Relaxed point defects in P2SeS3Br2Zn8 (P-4)

Each is one defect in a periodic cell, named by the atoms that it adds and removes. Nearby atoms may have rearranged, and its site needn't be the most stable one. Unless it was free, the lattice is the bulk crystal's, which may come from another functional.

Zn in place of one P atom (Br8P7S12Se4Zn33, charge -2, atomic moments summing to 0.5 μB), relaxed in r2SCAN:
64
Lattice="-11.202 0 0 0 -11.202 0 -5.601 -5.601 11.0654" pbc="T T T"
P -11.208 -11.2 0.029
Se -8.41 -8.417 0.033
Se -2.809 -8.398 0.004
Se -8.355 -2.749 0.005
Zn -1.461 -6.779 1.231
Zn -9.672 -4.41 1.184
Zn -4.115 -4.423 1.226
Zn -9.714 -10.072 1.336
Zn -4.169 -9.989 1.258
Zn -7.102 -6.757 1.29
Zn -1.519 -1.18 1.25
Zn -7.131 -1.082 1.319
Br -11.299 -8.419 2.723
Br -5.544 -8.327 2.704
S -2.77 -5.571 2.735
S -8.427 -5.533 2.749
Br -11.21 -2.819 2.743
S -2.862 -11.214 2.759
Br -5.6 -2.777 2.773
S -8.368 -11.14 2.873
Zn -3.977 -6.91 4.222
Zn -9.576 -12.502 4.293
Zn -4.059 -12.49 4.306
Zn -12.822 -9.949 4.286
Zn -9.766 -6.7 4.346
Zn -12.874 -4.243 4.299
Zn -7.192 -4.376 4.352
Zn -7.335 -9.905 4.991
S -11.318 -11.358 5.416
S -5.462 -5.542 5.432
P -2.852 -13.964 5.531
P -2.795 -8.411 5.497
S -11.358 -5.45 5.549
P -8.404 -2.832 5.539
S -5.545 -11.304 5.653
Zn -8.565 -8.07 5.668
Zn -9.789 -9.874 6.39
Zn -6.511 -7.439 6.395
Zn -12.412 -7.237 6.677
Zn -4.289 -4.027 6.745
Zn -6.882 -12.862 6.788
Zn -12.527 -12.825 6.755
Zn -4.258 -9.665 6.757
Zn -9.928 -4.021 6.776
S -11.152 -8.451 8.19
S -5.59 -14.075 8.3
S -11.221 -13.977 8.29
Br -13.959 -11.219 8.306
S -5.469 -8.42 8.309
Br -13.999 -5.594 8.272
Br -8.466 -5.515 8.335
Br -8.347 -11.32 8.375
Zn -10.068 -7.082 9.716
Zn -6.822 -15.36 9.811
Zn -12.374 -15.302 9.822
Zn -15.638 -12.734 9.813
Zn -10.038 -12.674 9.829
Zn -6.742 -9.692 9.769
Zn -12.307 -9.619 9.782
Zn -15.611 -7.072 9.839
P -5.583 -11.195 11.03
Se -8.411 -8.394 11.01
P -11.238 -11.176 11.058
P -11.215 -5.617 11.056

Se in place of one P atom (Br16P15S24Se9Zn64, charge +1), relaxed in r2SCAN:
128
Lattice="0 11.202 -11.0654 11.202 0 -11.0654 -11.202 0 -11.0654" pbc="T T T"
Br 0.001 8.404 -30.406
S -2.805 11.199 -30.396
Zn 1.581 9.886 -28.877
S -0.007 11.191 -27.688
Zn 1.287 7.175 -26.465
Zn -1.299 9.608 -26.452
Zn 4.317 9.59 -26.465
S -0.001 8.395 -24.941
Zn 1.162 4.112 -23.409
Zn -1.165 7.096 -23.394
Zn 4.432 7.091 -23.396
Zn -4.434 9.71 -23.396
Zn 1.14 9.686 -23.38
Zn 6.762 9.705 -23.395
P -5.6 5.601 -22.127
P 0.004 5.601 -22.134
Se -2.801 8.403 -22.137
Se 2.798 8.403 -22.138
P 5.603 11.2 -22.126
Zn 1.508 1.171 -20.895
Zn 4.097 4.434 -20.896
Zn -1.512 4.458 -20.882
Zn -4.107 6.773 -20.865
Zn 1.486 6.778 -20.872
Zn 7.097 6.767 -20.864
Zn -7.085 10.028 -20.873
Zn -1.492 10.032 -20.866
Zn 4.102 10.039 -20.862
Zn 9.709 10.038 -20.866
S 2.795 0.004 -19.327
Br -5.601 2.803 -19.342
Br 0.019 2.813 -19.322
Br 5.578 2.789 -19.321
S -8.402 5.597 -19.325
S -2.808 5.598 -19.326
S 2.805 5.595 -19.327
S 8.404 5.598 -19.33
Br -5.605 8.406 -19.336
Br 0.004 8.4 -19.335
Br 5.599 8.401 -19.342
S -2.796 11.199 -19.325
Zn 4.138 1.197 -17.887
Zn 1.455 4.403 -17.892
Zn -1.616 1.278 -17.795
Zn -4.028 4.313 -17.795
Zn 7.211 4.317 -17.793
Zn -7.185 6.872 -17.794
Zn -1.599 6.896 -17.814
Zn 4.019 6.914 -17.814
Zn 9.619 6.876 -17.791
Zn -4.006 9.903 -17.81
Zn 1.58 9.927 -17.792
Zn 7.18 9.919 -17.79
P -2.806 2.8 -16.595
Se 2.799 2.801 -16.601
S -5.601 5.601 -16.603
S -0.016 5.61 -16.58
S 5.604 5.612 -16.622
P -8.401 8.395 -16.602
P -2.799 8.4 -16.594
P 2.801 8.405 -16.602
P 8.402 8.399 -16.603
S -5.59 11.194 -16.581
S 5.6 11.201 -16.601
Zn -4.325 1.581 -15.4
Zn 6.917 1.577 -15.38
Zn -6.888 4.02 -15.402
Zn -1.318 4.023 -15.381
Zn 9.926 4.021 -15.404
Zn -4.319 7.18 -15.403
Zn 1.283 7.213 -15.397
Zn 6.899 7.194 -15.385
Zn -1.28 9.623 -15.407
Zn 4.315 9.627 -15.402
Zn 1.2 1.457 -15.304
Zn 4.4 4.141 -15.304
Br -2.798 0.005 -13.866
Br 2.79 0.021 -13.88
S -5.604 2.799 -13.874
S 0.005 2.805 -13.872
S 5.594 2.792 -13.872
Br -8.403 5.604 -13.861
Br -2.8 5.602 -13.859
Br 2.81 5.58 -13.88
Br 8.397 5.597 -13.866
S -5.601 8.395 -13.868
S -0.002 8.406 -13.868
S 5.601 8.406 -13.876
Br 2.801 11.2 -13.86
Zn -6.761 1.491 -12.34
Zn -1.17 1.486 -12.321
Zn 4.437 1.505 -12.295
Zn 10.047 1.502 -12.331
Zn -4.443 4.101 -12.334
Zn 1.164 4.096 -12.298
Zn 6.773 4.114 -12.323
Zn -1.159 7.1 -12.326
Zn 4.463 7.119 -12.313
Zn 1.17 9.714 -12.333
P -11.2 0.002 -11.065
P -5.6 0.002 -11.068
P 0.004 0.001 -11.061
Se -8.402 2.803 -11.086
Se -2.804 2.799 -11.072
Se 2.799 2.802 -11.057
Se 8.403 2.804 -11.071
P -5.598 5.601 -11.065
P 0.002 5.604 -11.061
Se -2.801 8.403 -11.07
Se 2.803 8.403 -11.072
Zn -4.086 1.145 -9.814
Zn 1.491 1.166 -9.786
Zn 7.092 1.175 -9.796
Zn -1.49 4.428 -9.798
Zn 4.112 4.438 -9.789
Zn 1.502 6.765 -9.796
S 2.799 -0.001 -8.26
Br -0.004 2.8 -8.275
Zn -1.579 1.28 -6.728
Zn 4.016 1.282 -6.729
Zn 1.584 4.31 -6.727
S -0.001 0.002 -5.536
P -2.796 2.797 -5.529
P 2.804 2.798 -5.533
S 0.002 5.601 -5.537
Zn 1.29 1.583 -4.334
Br -2.803 0.001 -2.793
S 0.001 2.8 -2.809

S in place of one P atom (Br16P15S25Se8Zn64, charge +1), relaxed in r2SCAN:
128
Lattice="0 11.202 -11.0654 11.202 0 -11.0654 -11.202 0 -11.0654" pbc="T T T"
Br -0.008 8.442 -30.441
S 2.778 11.184 -30.405
Zn 1.575 9.924 -28.83
P -2.795 8.4 -27.664
Zn 1.281 7.187 -26.459
Zn 4.308 9.625 -26.465
Zn -1.294 9.618 -26.448
S -0.001 8.401 -24.934
Zn 1.166 4.13 -23.406
Zn -1.163 7.102 -23.395
Zn 4.437 7.098 -23.394
Zn -4.432 9.708 -23.398
Zn 1.164 9.708 -23.393
Zn 6.735 9.702 -23.387
Se -2.791 2.79 -22.116
P -5.597 5.6 -22.128
P 0.002 5.605 -22.132
Se -8.409 8.413 -22.117
Se -2.804 8.4 -22.137
Se 2.803 8.401 -22.134
P -5.593 11.201 -22.126
Zn 4.109 4.435 -20.856
Zn -1.497 4.462 -20.866
Zn -4.105 6.771 -20.863
Zn 1.493 6.774 -20.862
Zn 7.089 6.765 -20.851
Zn -7.066 10.033 -20.853
Zn -1.493 10.035 -20.867
Zn 4.105 10.033 -20.862
Zn 1.525 1.224 -20.816
Zn 9.671 9.97 -20.816
Br 0.008 2.761 -19.375
S -2.779 0.012 -19.339
Br -5.596 2.801 -19.337
Br 5.596 2.801 -19.341
S -8.401 5.597 -19.322
S -2.803 5.601 -19.322
S 2.799 5.601 -19.329
S 8.401 5.598 -19.328
Br -5.608 8.405 -19.337
Br -0.003 8.399 -19.34
Br 5.605 8.405 -19.341
S -2.801 11.2 -19.33
S 2.799 11.2 -19.33
Zn -1.578 1.276 -17.766
Zn 4.012 1.29 -17.802
Zn -4.017 4.317 -17.788
Zn 1.596 4.334 -17.779
Zn 7.184 4.317 -17.788
Zn -7.186 6.879 -17.789
Zn -1.582 6.889 -17.795
Zn 4.017 6.881 -17.791
Zn 9.604 6.864 -17.78
Zn -4.014 9.922 -17.796
Zn 1.584 9.907 -17.811
Zn 7.187 9.909 -17.796
S -0.001 0.001 -16.581
P -2.796 2.801 -16.595
P 2.798 2.799 -16.599
S -5.6 5.601 -16.599
S -0.001 5.609 -16.594
S 5.601 5.602 -16.602
P -8.404 8.399 -16.597
P -2.8 8.405 -16.597
P 2.802 8.404 -16.598
Zn -4.307 1.579 -15.394
Zn 1.296 1.584 -15.381
Zn 6.868 1.595 -15.413
Zn -6.885 4.017 -15.404
Zn -1.278 4.017 -15.396
Zn 4.318 4.021 -15.407
Zn 9.91 4.016 -15.396
Zn -4.316 7.186 -15.401
Zn 1.294 7.188 -15.393
Zn 6.885 7.183 -15.404
Zn -1.278 9.629 -15.426
Zn 4.333 9.61 -15.415
Br -2.804 0.002 -13.858
Br 2.804 0 -13.858
S -5.601 2.8 -13.874
S 0 2.799 -13.869
S 5.599 2.8 -13.871
Br -8.406 5.594 -13.861
Br -2.798 5.608 -13.861
Br 2.798 5.606 -13.858
Br 8.402 5.598 -13.858
S -5.604 8.402 -13.875
S -0.013 8.423 -13.858
S 5.601 8.401 -13.871
Br 2.76 11.193 -13.824
Zn 9.976 1.531 -12.376
Zn 1.231 9.67 -12.377
Zn -6.736 1.5 -12.321
Zn -1.162 1.497 -12.325
Zn 4.435 1.496 -12.33
Zn -4.436 4.107 -12.33
Zn 1.165 4.103 -12.332
Zn 6.764 4.111 -12.344
Zn -1.164 7.073 -12.34
Zn 4.443 7.09 -12.342
P 0.002 0.001 -11.063
P 5.598 0.004 -11.059
Se -8.419 2.787 -11.085
Se -2.804 2.805 -11.069
Se 2.803 2.805 -11.072
P -5.601 5.601 -11.066
P 0.001 5.597 -11.066
Se -2.789 8.412 -11.087
S 0 11.2 -11.069
Zn -4.102 1.171 -9.795
Zn 1.495 1.169 -9.8
Zn 7.071 1.171 -9.784
Zn -1.492 4.43 -9.797
Zn 4.108 4.433 -9.799
Zn 1.5 6.741 -9.801
Br 0 2.805 -8.276
Zn -1.589 1.29 -6.748
Zn 4.013 1.275 -6.733
Zn 1.579 4.306 -6.73
S -0.002 0 -5.557
S -5.608 -0.001 -5.545
S 5.607 0.003 -5.542
P -2.799 2.795 -5.531
P 2.802 2.794 -5.533
S 0.002 5.595 -5.529
Zn 1.277 1.573 -4.362
Br -2.764 0.009 -2.758
S 0.012 2.777 -2.794

P in place of one S atom (Br16P17S23Se8Zn64, charge -1), relaxed in r2SCAN:
128
Lattice="0 11.202 -11.0654 11.202 0 -11.0654 -11.202 0 -11.0654" pbc="T T T"
S 2.825 11.196 -30.394
Zn 1.548 9.974 -28.802
P -2.807 8.385 -27.629
Zn 1.296 7.211 -26.473
Zn 4.294 9.618 -26.467
Zn -1.232 9.652 -26.524
S -0.01 8.375 -24.933
Br 2.839 11.187 -24.898
Zn 1.169 4.108 -23.39
Zn -1.15 7.094 -23.393
Zn 4.439 7.096 -23.394
Zn -4.427 9.722 -23.409
Zn 1.158 9.705 -23.43
Zn 6.755 9.699 -23.393
P 0.001 0.001 -22.107
P -5.599 5.602 -22.128
P 0.001 5.598 -22.125
Se -8.402 8.405 -22.128
Se -2.801 8.402 -22.142
Se 2.795 8.401 -22.143
Se 8.398 8.408 -22.131
Zn -1.48 4.425 -20.851
Zn 4.109 4.435 -20.866
Zn -4.105 6.772 -20.865
Zn 1.502 6.762 -20.868
Zn 7.094 6.769 -20.864
Zn -7.092 10.05 -20.862
Zn -1.495 10.043 -20.882
Zn 4.108 10.03 -20.872
Zn 1.497 1.165 -20.829
Zn 9.704 10.041 -20.831
Br 0.013 2.839 -19.365
S -2.828 0.004 -19.328
Br -5.611 2.801 -19.345
Br 5.61 2.813 -19.344
S -8.403 5.593 -19.333
S -2.802 5.603 -19.331
S 2.802 5.597 -19.326
S 8.397 5.602 -19.326
Br -5.592 8.404 -19.346
Br -0.002 8.406 -19.344
Br 5.592 8.394 -19.344
S -2.803 11.199 -19.331
S 2.799 11.2 -19.331
Zn 3.987 1.298 -17.785
Zn -4.021 4.324 -17.789
Zn 1.583 4.295 -17.796
Zn 7.186 4.319 -17.792
Zn -7.184 6.871 -17.797
Zn -1.586 6.877 -17.792
Zn 4.015 6.881 -17.797
Zn 9.614 6.904 -17.796
Zn -4.025 9.923 -17.787
Zn 1.585 9.914 -17.797
Zn 7.208 9.903 -17.783
Zn -1.554 1.222 -17.732
P 0 0 -16.595
S 5.596 0.006 -16.601
P -2.812 2.802 -16.628
P 2.806 2.818 -16.564
S -5.603 5.602 -16.6
S -0.005 5.598 -16.603
S 5.6 5.603 -16.606
P -8.389 8.396 -16.633
P -2.799 8.402 -16.6
P 2.8 8.4 -16.597
S 5.602 11.199 -16.599
Zn 1.232 1.55 -15.459
Zn -4.294 1.582 -15.396
Zn 6.88 1.584 -15.403
Zn -6.883 4.02 -15.401
Zn -1.297 3.993 -15.407
Zn 4.327 4.027 -15.397
Zn 9.924 4.024 -15.407
Zn -4.319 7.184 -15.402
Zn 1.277 7.18 -15.405
Zn 6.874 7.18 -15.394
Zn -1.289 9.621 -15.396
Zn 4.32 9.621 -15.403
S -5.6 2.802 -13.874
S 0.006 2.823 -13.868
S 5.606 2.801 -13.865
Br -8.394 5.593 -13.858
Br -2.812 5.611 -13.858
Br 2.8 5.613 -13.854
Br 8.399 5.59 -13.854
S -5.605 8.398 -13.876
S -0.002 8.401 -13.867
S 5.593 8.401 -13.864
Br 2.797 11.201 -13.856
Br -2.84 0.012 -13.833
Zn -1.159 1.498 -12.361
Zn -6.754 1.505 -12.324
Zn 4.429 1.482 -12.342
Zn 10.048 1.497 -12.312
Zn -4.439 4.109 -12.332
Zn 1.15 4.107 -12.332
Zn 6.768 4.105 -12.325
Zn -1.169 7.096 -12.322
Zn 4.436 7.098 -12.322
Zn 1.155 9.707 -12.312
P -5.596 0 -11.067
P 0.002 0 -11.085
P 5.599 0.002 -11.067
Se -8.4 2.798 -11.066
Se -2.798 2.805 -11.078
Se 2.799 2.803 -11.077
Se 8.4 2.8 -11.062
P -5.6 5.602 -11.065
P 0.002 5.604 -11.061
Zn -4.107 1.176 -9.804
Zn 1.497 1.161 -9.815
Zn 7.093 1.156 -9.795
Zn -1.503 4.443 -9.804
Zn 4.108 4.431 -9.802
Zn 1.482 6.777 -9.786
Br 0 2.799 -8.278
Br -0.016 8.364 -8.301
Zn -1.587 1.283 -6.736
Zn 4.02 1.274 -6.725
Zn 1.584 4.321 -6.723
S 0 0.001 -5.537
P -2.797 2.799 -5.533
P 2.802 2.797 -5.533
S 0.002 5.604 -5.539
Zn 1.289 1.584 -4.328
Br -2.802 0.002 -2.792
S -0.001 2.8 -2.803

P in place of one Se atom (Br16P17S24Se7Zn64, charge -1), relaxed in r2SCAN:
128
Lattice="0 11.202 -11.0654 11.202 0 -11.0654 -11.202 0 -11.0654" pbc="T T T"
P 0.016 11.197 -33.162
Br -0.001 8.393 -30.398
Zn 1.602 9.927 -28.875
S 0.002 5.598 -27.653
Zn -1.276 9.623 -26.473
Zn 4.322 9.622 -26.472
Zn 1.315 7.168 -26.447
S 0.004 8.401 -24.944
Zn -1.156 7.095 -23.392
Zn 4.442 7.078 -23.401
Zn -4.443 9.711 -23.393
Zn 1.162 9.701 -23.392
Zn 6.763 9.708 -23.399
Zn 1.244 3.996 -23.28
P 0.001 5.583 -22.163
P 5.585 5.605 -22.095
Se -2.801 8.403 -22.137
Se 2.798 8.401 -22.137
Zn 1.6 1.244 -20.983
Zn 4.005 4.353 -20.98
Zn -1.474 4.435 -20.863
Zn 1.495 6.725 -20.88
Zn -4.107 6.77 -20.863
Zn 7.092 6.766 -20.861
Zn -1.493 10.035 -20.865
Zn 4.102 10.033 -20.868
Zn 9.709 10.038 -20.863
Zn -7.092 10.079 -20.879
S -2.8 0.003 -19.321
S 2.787 0.001 -19.34
Br -5.604 2.803 -19.341
Br -0.025 2.818 -19.328
Br 5.622 2.786 -19.327
S -8.402 5.6 -19.323
S -2.801 5.601 -19.331
S 2.812 5.595 -19.34
S 8.4 5.595 -19.32
Br -5.6 8.405 -19.344
Br -0.004 8.401 -19.343
Br 5.602 8.416 -19.332
S -2.803 11.199 -19.331
S 2.799 11.201 -19.324
Zn -1.569 1.313 -17.814
Zn 4.011 1.286 -17.835
Zn -4.016 4.324 -17.79
Zn 1.583 4.311 -17.834
Zn 7.168 4.286 -17.812
Zn -7.18 6.889 -17.792
Zn -1.586 6.882 -17.798
Zn 3.997 6.872 -17.813
Zn 9.62 6.873 -17.788
Zn -4.019 9.916 -17.796
Zn 1.577 9.91 -17.791
Zn 7.184 9.926 -17.785
S -5.604 0.001 -16.588
S 0.001 0.003 -16.617
P -8.4 2.797 -16.586
P -2.805 2.801 -16.597
P 2.8 2.8 -16.614
S -5.605 5.598 -16.597
S 0.001 5.598 -16.611
S 5.599 5.599 -16.616
P -8.399 8.405 -16.6
P -2.8 8.4 -16.601
P 2.799 8.393 -16.601
P 8.404 8.399 -16.598
Zn -4.326 1.601 -15.383
Zn 1.287 1.584 -15.414
Zn 6.889 1.576 -15.406
Zn -6.89 4.016 -15.365
Zn -1.29 4.027 -15.405
Zn 4.313 4.017 -15.414
Zn 9.926 3.999 -15.384
Zn -4.316 7.183 -15.403
Zn 1.276 7.183 -15.404
Zn 6.878 7.182 -15.407
Zn -1.286 9.622 -15.405
Zn 4.287 9.632 -15.384
Br -2.791 0.002 -13.867
Br 2.799 0.004 -13.86
S -5.603 2.792 -13.86
S 0 2.801 -13.878
S 5.598 2.8 -13.877
Br -8.385 5.624 -13.874
Br -2.804 5.606 -13.859
Br 2.798 5.6 -13.86
Br 8.39 5.602 -13.868
S -5.6 8.401 -13.874
S -0.005 8.402 -13.873
S 5.597 8.401 -13.878
Br -2.803 11.199 -13.861
Br 2.781 11.179 -13.874
Zn -1.163 1.502 -12.327
Zn 4.442 1.497 -12.331
Zn 10.08 1.491 -12.314
Zn -4.479 4.109 -12.312
Zn 1.16 4.107 -12.334
Zn 6.767 4.102 -12.328
Zn -1.163 7.098 -12.331
Zn 4.441 7.105 -12.325
Zn 1.162 9.724 -12.335
Zn -6.844 1.607 -12.216
P -5.601 0.02 -11.098
P 0.002 0.003 -11.066
P 5.601 0.001 -11.063
P -8.401 2.801 -11.065
Se -2.801 2.806 -11.073
Se 2.799 2.803 -11.072
Se 8.402 2.797 -11.073
P 0.002 5.602 -11.064
P 5.602 5.601 -11.066
Se -2.803 8.402 -11.073
Se 2.803 8.405 -11.07
Zn -4.125 1.168 -9.798
Zn 1.495 1.166 -9.796
Zn 7.102 1.166 -9.802
Zn -1.499 4.437 -9.803
Zn 4.108 4.437 -9.797
Zn 1.499 6.771 -9.802
Br 0.002 2.803 -8.276
Zn -1.587 1.273 -6.729
Zn 4.014 1.281 -6.719
Zn 1.587 4.314 -6.715
S -5.605 0.003 -5.546
S 0.002 0.003 -5.534
P -2.795 2.797 -5.533
Zn 1.29 1.583 -4.298
S 0.001 2.806 -2.795
